Relaxed structures from a DFT study of the etch step (*O)2SiF(OH) + HF(g) + H2O(g) → (*O)2SiF2 + H2O(g) + H2O(g) (HF replacing OH, with H2O as the proton's relay) on amorphous SiO2 with 4.1 OH per nm²

They can include metastable forms and reference structures, such as a clean host or a free molecule. Learned potentials proposed many of the starting structures, and made any amorphous part.

A slab (F2H14O60Si29), relaxed in r2SCAN+rVV10 with the first 34 atoms held:
105
Lattice="12.0481 0 0 -0.1842 12.0409 0 0 0 25" pbc="T T F"
H 6.495 8.504 6
H 1.397 2.37 6.221
H 5.891 4.253 6.189
H 11.44 11.547 6.235
O 0.269 11.591 6.618
O 0.771 2.226 6.933
O 8.161 3.645 7.092
H 10.633 4.226 7.212
Si 6.606 3.958 7.436
Si 6.571 8.685 7.449
Si 0.771 0.764 7.654
O 7.192 10.182 7.744
H 2.94 4.14 7.884
Si 9.444 3.98 8.027
O 5.941 2.668 8.148
O 7.549 7.546 8.092
O 5.076 8.57 8.086
O 2.237 0.405 8.21
O 6.488 5.182 8.481
O 9.145 0.083 8.704
O 11.695 0.874 8.784
O 9.067 5.368 8.81
O 3.884 10.753 8.875
O 9.703 2.679 8.951
Si 7.654 6.183 8.968
Si 7.948 10.878 9.001
Si 3.326 0.06 9.347
Si 10.2 1.178 9.301
Si 4.285 9.267 9.312
O 8.806 9.659 9.647
O 2.968 8.441 9.835
O 6.863 11.426 10.101
O 5.329 9.28 10.562
O 2.308 11.819 10.685
Si 3.01 4.298 9.328
O 3.021 5.894 9.457
O 4.472 1.163 9.658
Si 5.358 2.516 9.661
O 4.376 3.744 9.988
O 1.796 3.603 10.149
O 7.314 6.458 10.522
Si 2.859 7.021 10.57
O 6.534 2.634 10.781
O 10.34 1.09 10.902
Si 9.181 9.483 11.224
O 1.415 6.786 11.274
O 10.657 10.024 11.511
O 11.733 3.269 11.56
O 4.135 7.034 11.582
Si 1.302 3.31 11.667
Si 7.082 11.498 11.707
O 9.044 3.173 11.754
O 8.995 7.972 11.753
Si 10.453 2.354 11.922
Si 4.965 8.405 11.923
Si 7.603 2.451 11.982
Si 7.653 7.083 11.966
Si 2.003 0.288 12.135
O 7.929 0.873 12.056
O 8.153 10.365 12.11
O 1.967 1.923 12.21
O 0.313 11.824 12.342
O 6.401 7.964 12.522
O 1.707 4.571 12.642
Si 1.187 6.117 12.735
O 5.83 11.324 12.71
Si 11.416 10.617 12.809
O 3.975 9.256 12.869
O 7.948 5.932 13.053
O 11.711 6.11 13.317
O 0.245 9.36 13.327
O 2.734 11.61 13.263
O 10.724 1.818 13.409
O 7.092 2.831 13.478
O 1.925 7.182 13.728
O 10.381 11.256 13.901
Si 3.358 10.281 13.967
F 9.421 4.265 14.371
Si 1.14 8.483 14.355
H 7.929 10.324 14.357
Si 5.923 11.325 14.368
Si 10.276 0.717 14.508
Si 8.599 5.63 14.487
O 8.711 1.017 14.795
Si 7.348 1.893 14.802
O 6.156 0.815 14.871
Si 11.303 6.503 14.857
O 9.706 6.755 14.877
O 2.271 9.494 14.889
O 7.131 10.397 14.889
O 4.544 10.731 14.944
O 0.058 7.817 15.377
H 11.62 4.397 15.534
O 7.576 5.503 15.719
O 11.124 0.878 15.865
H 7.23 4.594 15.867
O 11.702 5.29 15.885
O 7.303 2.875 16.091
H 10.713 1.4 16.568
H 8.012 2.692 16.741
H 10.452 5.246 17.283
H 8.905 5.373 17.308
F 9.521 2.601 17.515
H 9.603 3.609 17.675
O 9.657 4.98 17.784

A slab (F2H14O60Si29), relaxed in r2SCAN+rVV10 with the first 34 atoms held:
105
Lattice="12.0481 0 0 -0.1842 12.0409 0 0 0 25" pbc="T T F"
H 6.495 8.504 6
H 1.397 2.37 6.221
H 5.891 4.253 6.189
H 11.44 11.547 6.235
O 0.269 11.591 6.618
O 0.771 2.226 6.933
O 8.161 3.645 7.092
H 10.633 4.226 7.212
Si 6.606 3.958 7.436
Si 6.571 8.685 7.449
Si 0.771 0.764 7.654
O 7.192 10.182 7.744
H 2.94 4.14 7.884
Si 9.444 3.98 8.027
O 5.941 2.668 8.148
O 7.549 7.546 8.092
O 5.076 8.57 8.086
O 2.237 0.405 8.21
O 6.488 5.182 8.481
O 9.145 0.083 8.704
O 11.695 0.874 8.784
O 9.067 5.368 8.81
O 3.884 10.753 8.875
O 9.703 2.679 8.951
Si 7.654 6.183 8.968
Si 7.948 10.878 9.001
Si 3.326 0.06 9.347
Si 10.2 1.178 9.301
Si 4.285 9.267 9.312
O 8.806 9.659 9.647
O 2.968 8.441 9.835
O 6.863 11.426 10.101
O 5.329 9.28 10.562
O 2.308 11.819 10.685
Si 3.017 4.287 9.324
O 3.023 5.885 9.451
O 4.472 1.163 9.661
Si 5.364 2.515 9.663
O 4.383 3.745 9.989
O 1.807 3.565 10.124
O 7.329 6.422 10.54
Si 2.856 7.015 10.559
O 6.544 2.642 10.775
O 10.346 1.096 10.903
O 1.404 6.777 11.244
Si 9.192 9.5 11.217
O 11.746 3.267 11.541
O 10.668 10.037 11.508
Si 1.315 3.288 11.646
O 4.133 7.029 11.573
O 9.02 7.977 11.705
Si 7.093 11.497 11.719
O 9.053 3.19 11.76
Si 10.46 2.366 11.913
Si 4.964 8.398 11.915
O 7.939 0.88 12.032
Si 7.612 2.456 11.978
Si 7.681 7.103 11.953
Si 1.998 0.27 12.138
O 8.154 10.357 12.099
O 1.965 1.903 12.211
O 0.316 11.797 12.359
O 6.408 7.969 12.508
O 1.747 4.556 12.594
Si 1.18 6.081 12.694
Si 11.392 10.616 12.832
O 5.859 11.333 12.761
O 3.987 9.237 12.883
O 8.037 6.08 13.159
O 11.708 6.034 13.281
O 2.722 11.579 13.262
O 10.722 1.858 13.412
O 0.157 9.335 13.404
O 7.099 2.838 13.466
O 1.903 7.156 13.69
O 10.361 11.281 13.899
Si 3.337 10.252 13.971
Si 1.095 8.418 14.351
Si 5.901 11.378 14.417
Si 10.261 0.746 14.496
Si 8.373 6.491 14.685
O 8.69 1.015 14.757
Si 7.361 1.947 14.824
H 7.624 8.77 14.818
O 6.163 0.857 14.936
Si 11.452 6.197 14.898
O 2.24 9.439 14.872
O 4.516 10.739 14.942
O 8.272 8.06 15.013
O 7.112 10.447 14.967
O 9.863 6.095 15.138
O 0.035 7.661 15.364
H 7.814 10.847 15.516
F 7.381 5.665 15.604
O 11.164 1.048 15.803
H 11.94 4.174 15.767
O 0.187 5.088 15.762
H 7.236 3.843 16.01
O 7.418 2.904 16.106
H 9.369 8.508 16.292
H 10.858 0.585 16.59
H 10.87 8.693 16.578
F 9.173 11.148 16.673
H 9.595 10.237 16.822
O 9.995 8.915 16.929

A slab (F2H14O60Si29), relaxed in r2SCAN+rVV10 with the first 34 atoms held:
105
Lattice="12.0481 0 0 -0.1842 12.0409 0 0 0 25" pbc="T T F"
H 6.495 8.504 6
H 1.397 2.37 6.221
H 5.891 4.253 6.189
H 11.44 11.547 6.235
O 0.269 11.591 6.618
O 0.771 2.226 6.933
O 8.161 3.645 7.092
H 10.633 4.226 7.212
Si 6.606 3.958 7.436
Si 6.571 8.685 7.449
Si 0.771 0.764 7.654
O 7.192 10.182 7.744
H 2.94 4.14 7.884
Si 9.444 3.98 8.027
O 5.941 2.668 8.148
O 7.549 7.546 8.092
O 5.076 8.57 8.086
O 2.237 0.405 8.21
O 6.488 5.182 8.481
O 9.145 0.083 8.704
O 11.695 0.874 8.784
O 9.067 5.368 8.81
O 3.884 10.753 8.875
O 9.703 2.679 8.951
Si 7.654 6.183 8.968
Si 7.948 10.878 9.001
Si 3.326 0.06 9.347
Si 10.2 1.178 9.301
Si 4.285 9.267 9.312
O 8.806 9.659 9.647
O 2.968 8.441 9.835
O 6.863 11.426 10.101
O 5.329 9.28 10.562
O 2.308 11.819 10.685
Si 3.011 4.298 9.329
O 3.017 5.894 9.464
O 4.472 1.163 9.658
Si 5.358 2.516 9.661
O 4.379 3.746 9.988
O 1.8 3.596 10.148
O 7.307 6.46 10.519
Si 2.852 7.023 10.576
O 6.533 2.627 10.785
O 10.343 1.091 10.901
Si 9.183 9.482 11.223
O 1.41 6.789 11.282
O 10.66 10.018 11.51
O 11.733 3.275 11.552
O 4.131 7.038 11.586
Si 1.302 3.314 11.667
O 8.996 7.971 11.747
Si 7.087 11.5 11.707
O 9.045 3.175 11.75
Si 10.457 2.359 11.915
Si 4.966 8.405 11.924
Si 7.609 2.446 11.98
Si 7.654 7.085 11.958
Si 2.001 0.287 12.135
O 7.945 0.871 12.056
O 8.152 10.361 12.11
O 1.96 1.921 12.211
O 0.314 11.814 12.345
O 6.403 7.961 12.522
O 1.709 4.573 12.636
Si 1.181 6.117 12.747
O 5.837 11.345 12.718
Si 11.423 10.603 12.81
O 3.991 9.264 12.877
O 7.959 5.929 13.036
O 11.714 6.122 13.339
O 0.247 9.35 13.336
O 2.735 11.612 13.263
O 10.728 1.818 13.4
O 7.104 2.817 13.481
O 1.94 7.18 13.729
O 10.379 11.244 13.896
Si 3.359 10.285 13.969
F 9.396 4.252 14.381
Si 1.145 8.471 14.363
H 7.921 10.312 14.353
Si 5.926 11.335 14.376
Si 10.302 0.708 14.494
Si 8.611 5.638 14.468
O 8.747 1.023 14.819
Si 7.379 1.89 14.809
O 6.184 0.818 14.902
Si 11.321 6.472 14.906
O 9.715 6.739 14.889
O 2.275 9.493 14.889
O 7.13 10.396 14.893
O 4.542 10.75 14.947
O 0.079 7.803 15.394
O 7.536 5.526 15.675
O 11.191 0.826 15.833
H 11.31 4.432 15.841
H 7.178 4.618 15.796
O 11.747 5.285 15.913
O 7.351 2.882 16.099
H 10.966 1.526 16.454
H 8.187 2.871 16.6
F 9.833 3.207 17.184
H 8.442 5.644 17.232
H 9.588 4.108 17.563
O 9.095 5.389 17.92
H 8.655 5.459 18.772

A slab (F2H14O60Si29), relaxed in r2SCAN+rVV10 with the first 34 atoms held:
105
Lattice="12.0481 0 0 -0.1842 12.0409 0 0 0 25" pbc="T T F"
H 6.495 8.504 6
H 1.397 2.37 6.221
H 5.891 4.253 6.189
H 11.44 11.547 6.235
O 0.269 11.591 6.618
O 0.771 2.226 6.933
O 8.161 3.645 7.092
H 10.633 4.226 7.212
Si 6.606 3.958 7.436
Si 6.571 8.685 7.449
Si 0.771 0.764 7.654
O 7.192 10.182 7.744
H 2.94 4.14 7.884
Si 9.444 3.98 8.027
O 5.941 2.668 8.148
O 7.549 7.546 8.092
O 5.076 8.57 8.086
O 2.237 0.405 8.21
O 6.488 5.182 8.481
O 9.145 0.083 8.704
O 11.695 0.874 8.784
O 9.067 5.368 8.81
O 3.884 10.753 8.875
O 9.703 2.679 8.951
Si 7.654 6.183 8.968
Si 7.948 10.878 9.001
Si 3.326 0.06 9.347
Si 10.2 1.178 9.301
Si 4.285 9.267 9.312
O 8.806 9.659 9.647
O 2.968 8.441 9.835
O 6.863 11.426 10.101
O 5.329 9.28 10.562
O 2.308 11.819 10.685
Si 3.006 4.29 9.332
O 2.983 5.886 9.474
O 4.47 1.167 9.66
Si 5.366 2.518 9.673
O 4.383 3.753 9.983
O 1.805 3.575 10.156
O 7.321 6.421 10.535
Si 2.84 7.023 10.58
O 6.52 2.631 10.822
O 10.34 1.085 10.902
Si 9.207 9.482 11.213
O 1.404 6.81 11.307
O 10.698 9.988 11.498
O 11.728 3.259 11.554
O 4.132 7.025 11.579
Si 1.295 3.298 11.673
O 9.005 7.968 11.715
Si 7.107 11.487 11.706
O 9.04 3.177 11.76
Si 10.443 2.353 11.916
Si 4.958 8.402 11.904
Si 7.605 2.443 12.023
Si 7.659 7.095 11.955
Si 2.015 0.277 12.146
O 7.939 0.865 12.056
O 8.194 10.373 12.098
O 1.955 1.909 12.225
O 0.339 11.781 12.374
O 6.403 7.994 12.486
O 1.683 4.571 12.637
O 5.86 11.281 12.715
Si 1.16 6.112 12.757
Si 11.441 10.564 12.812
O 3.962 9.228 12.865
O 7.951 6.069 13.166
O 11.692 6.152 13.346
O 0.257 9.305 13.349
O 2.769 11.605 13.266
O 10.699 1.813 13.404
O 7.172 2.784 13.543
O 1.96 7.14 13.759
O 10.383 11.203 13.884
Si 3.37 10.265 13.965
Si 1.163 8.447 14.388
Si 5.95 11.29 14.367
Si 10.319 0.673 14.483
H 3.923 6.695 14.631
Si 8.204 6.502 14.715
H 8.054 10.613 14.705
O 8.762 0.916 14.839
O 6.223 0.754 14.888
Si 7.414 1.853 14.883
Si 11.235 6.541 14.876
O 9.711 7.062 14.866
O 2.291 9.478 14.895
O 7.155 10.31 14.879
O 4.586 10.66 14.933
H 7.184 8.528 15.102
H 5.34 7.029 15.237
O 7.127 7.566 15.271
O 4.527 6.506 15.359
O 0.118 7.775 15.43
F 8.041 5.218 15.597
H 4.905 5.072 15.67
O 11.275 0.755 15.779
O 11.438 5.205 15.763
F 5.18 4.168 15.906
O 7.452 2.706 16.227
H 11.248 1.549 16.316
H 6.781 3.407 16.291
H 11.422 5.281 16.719

A slab (F2H10O58Si29), relaxed in r2SCAN+rVV10 with the first 34 atoms held:
99
Lattice="12.0481 0 0 -0.1842 12.0409 0 0 0 25" pbc="T T F"
H 6.495 8.504 6
H 1.397 2.37 6.221
H 5.891 4.253 6.189
H 11.44 11.547 6.235
O 0.269 11.591 6.618
O 0.771 2.226 6.933
O 8.161 3.645 7.092
H 10.633 4.226 7.212
Si 6.606 3.958 7.436
Si 6.571 8.685 7.449
Si 0.771 0.764 7.654
O 7.192 10.182 7.744
H 2.94 4.14 7.884
Si 9.444 3.98 8.027
O 5.941 2.668 8.148
O 7.549 7.546 8.092
O 5.076 8.57 8.086
O 2.237 0.405 8.21
O 6.488 5.182 8.481
O 9.145 0.083 8.704
O 11.695 0.874 8.784
O 9.067 5.368 8.81
O 3.884 10.753 8.875
O 9.703 2.679 8.951
Si 7.654 6.183 8.968
Si 7.948 10.878 9.001
Si 3.326 0.06 9.347
Si 10.2 1.178 9.301
Si 4.285 9.267 9.312
O 8.806 9.659 9.647
O 2.968 8.441 9.835
O 6.863 11.426 10.101
O 5.329 9.28 10.562
O 2.308 11.819 10.685
Si 3.008 4.296 9.331
O 2.999 5.892 9.472
O 4.47 1.165 9.659
Si 5.36 2.517 9.664
O 4.379 3.749 9.986
O 1.799 3.59 10.15
O 7.311 6.462 10.518
Si 2.848 7.025 10.581
O 6.529 2.631 10.795
O 10.345 1.095 10.901
Si 9.191 9.489 11.219
O 1.408 6.802 11.299
O 10.673 10.02 11.495
O 11.731 3.279 11.558
O 4.133 7.035 11.584
Si 1.3 3.312 11.669
O 9.007 7.976 11.744
Si 7.092 11.499 11.709
O 9.042 3.18 11.753
Si 10.452 2.362 11.916
Si 4.97 8.402 11.922
Si 7.605 2.447 11.994
Si 7.664 7.093 11.951
Si 2.008 0.288 12.138
O 7.945 0.872 12.053
O 8.164 10.367 12.103
O 1.962 1.922 12.214
O 0.322 11.813 12.359
O 6.406 7.952 12.521
O 1.711 4.575 12.637
O 5.847 11.332 12.723
Si 1.181 6.116 12.757
Si 11.419 10.604 12.804
O 3.988 9.256 12.872
O 7.995 5.932 13.022
O 0.24 9.345 13.331
O 2.752 11.617 13.26
O 10.72 1.817 13.398
O 11.717 6.11 13.368
O 7.114 2.818 13.496
O 1.934 7.176 13.75
O 10.358 11.234 13.877
Si 3.374 10.289 13.965
Si 1.148 8.486 14.36
Si 5.948 11.327 14.383
Si 10.293 0.701 14.483
F 9.324 4.223 14.456
Si 8.625 5.634 14.455
H 8.012 10.455 14.516
O 8.745 1.01 14.826
Si 7.382 1.904 14.845
O 6.201 0.807 14.9
Si 11.339 6.479 14.928
O 9.73 6.702 14.93
O 2.279 9.505 14.883
O 7.136 10.37 14.901
O 4.561 10.731 14.944
O 0.082 7.828 15.406
F 7.464 5.58 15.522
O 11.225 0.772 15.798
O 11.726 5.252 15.912
H 7.091 3.736 16.113
O 7.365 2.818 16.165
H 11.142 1.542 16.364
H 0.323 5.428 16.598
